Relaxed structures: P-62m Pt2Ge(10-10) on Im-3m Fe(110)

2 cells of Pt2Ge(10-10) on 9 of Fe(110), with [1-210] along [1-12]; the film is strained by +4.5% and +4.2% in the plane and −6.9% along its normal. The learned potential PET-MAD placed the film on the substrate, for up to three pairs of terminations. DFT then relaxed up to 6 Å on each side of the interface, with the rest of the substrate held and the rest of the film rigid, and the same atoms of each slab alone.

The interface (54 Fe, 12 Ge and 24 Pt atoms), relaxed in r2SCAN+rVV10:
90
Lattice="0 6.9932 0 -7.4174 0 0 0 0 35.84" pbc="T T F"
Fe -6.593 1.165 7.109
Fe -4.121 1.165 7.109
Fe -1.648 1.165 7.109
Fe -4.945 3.497 7.109
Fe -2.473 3.497 7.109
Fe 0 3.497 7.109
Fe -5.769 5.828 7.109
Fe -3.297 5.828 7.109
Fe -0.824 5.828 7.109
Fe -4.945 0 9.128
Fe -2.473 0 9.128
Fe 0 0 9.128
Fe -5.769 2.331 9.128
Fe -3.297 2.331 9.128
Fe -0.824 2.331 9.128
Fe -6.593 4.662 9.128
Fe -4.121 4.662 9.128
Fe -1.648 4.662 9.128
Fe -6.593 1.165 11.147
Fe -4.121 1.165 11.147
Fe -1.648 1.165 11.147
Fe -4.945 3.497 11.147
Fe -2.473 3.497 11.147
Fe 0 3.497 11.147
Fe -5.769 5.828 11.147
Fe -3.297 5.828 11.147
Fe -0.824 5.828 11.147
Fe -5.775 2.332 13.145
Fe -3.298 2.334 13.146
Fe -2.475 0 13.158
Fe -0.826 2.336 13.162
Fe -6.592 4.666 13.165
Fe -4.116 4.669 13.156
Fe -1.645 4.668 13.171
Fe -4.951 6.988 13.151
Fe -0.005 6.991 13.163
Fe -6.614 1.157 15.148
Fe -4.13 1.16 15.124
Fe -4.947 3.499 15.133
Fe -1.659 1.164 15.169
Fe -7.415 3.51 15.189
Fe -2.48 3.502 15.158
Fe -5.768 5.82 15.183
Fe -3.282 5.841 15.18
Fe -0.814 5.848 15.194
Fe -4.917 0.013 17.125
Fe -5.757 2.325 17.093
Fe -3.343 2.251 17.128
Fe -0.877 2.356 17.149
Fe -4.144 4.661 17.18
Fe -1.63 4.664 17.174
Fe -7.381 0.062 17.283
Fe -6.581 4.715 17.29
Fe -2.457 6.967 17.283
Pt -2.871 3.629 19.117
Pt -6.871 3.07 19.224
Ge -4.964 1.271 19.287
Ge -1.368 1.343 19.345
Pt -5.045 5.744 19.405
Pt -0.957 5.863 19.391
Pt -6.74 0.6 21.142
Pt -3.082 0.57 21.083
Pt -4.799 2.983 21.101
Ge -6.754 4.832 21.063
Ge -3.071 5.039 21.099
Pt -1.285 2.981 21.28
Pt -1.184 5.831 22.581
Pt -4.95 5.867 22.599
Ge -1.205 1.268 22.892
Ge -4.932 1.35 22.853
Pt -6.761 3.756 23.284
Pt -3.087 3.795 23.3
Pt -6.781 0.302 24.311
Pt -3.072 0.302 24.311
Ge -4.918 4.809 24.805
Ge -1.209 4.809 24.805
Pt -4.925 2.322 25.037
Pt -1.216 2.322 25.037
Pt -6.775 4.016 26.349
Pt -3.066 4.016 26.349
Pt -4.925 6.632 26.425
Pt -1.217 6.632 26.425
Ge -6.779 1.292 26.694
Ge -3.07 1.292 26.694
Pt -4.925 2.299 27.914
Pt -1.216 2.299 27.914
Pt -6.782 6.002 28.328
Pt -3.074 6.002 28.328
Ge -4.927 4.562 28.681
Ge -1.218 4.562 28.681

The strained slab of P-62m Pt2Ge(10-10) alone (12 Ge and 24 Pt atoms), relaxed in r2SCAN+rVV10:
36
Lattice="0 6.9932 0 -7.4174 0 0 0 0 23.04" pbc="T T F"
Ge -4.992 1.248 6.906
Ge -1.245 1.221 6.894
Pt -6.839 2.833 6.864
Pt -3.107 2.782 6.877
Pt -4.993 5.838 7.412
Pt -1.258 5.806 7.383
Ge -3.12 4.827 8.622
Ge -6.834 4.838 8.659
Pt -4.979 3.092 8.848
Pt -6.847 0.582 8.877
Pt -3.123 0.567 8.865
Pt -1.262 3.073 8.859
Pt -4.975 5.883 10.331
Pt -1.274 5.874 10.325
Ge -4.975 1.367 10.509
Ge -1.281 1.356 10.521
Pt -6.829 3.82 10.936
Pt -3.123 3.82 10.918
Pt -6.834 0.338 11.977
Pt -3.125 0.338 11.977
Ge -4.971 4.844 12.471
Ge -1.262 4.844 12.471
Pt -4.978 2.358 12.702
Pt -1.269 2.358 12.702
Pt -6.828 4.052 14.015
Pt -3.119 4.052 14.015
Pt -4.978 6.667 14.09
Pt -1.27 6.667 14.09
Ge -6.831 1.328 14.359
Ge -3.123 1.328 14.359
Pt -4.978 2.334 15.58
Pt -1.269 2.334 15.58
Pt -6.835 6.038 15.993
Pt -3.126 6.038 15.993
Ge -4.98 4.598 16.347
Ge -1.271 4.598 16.347
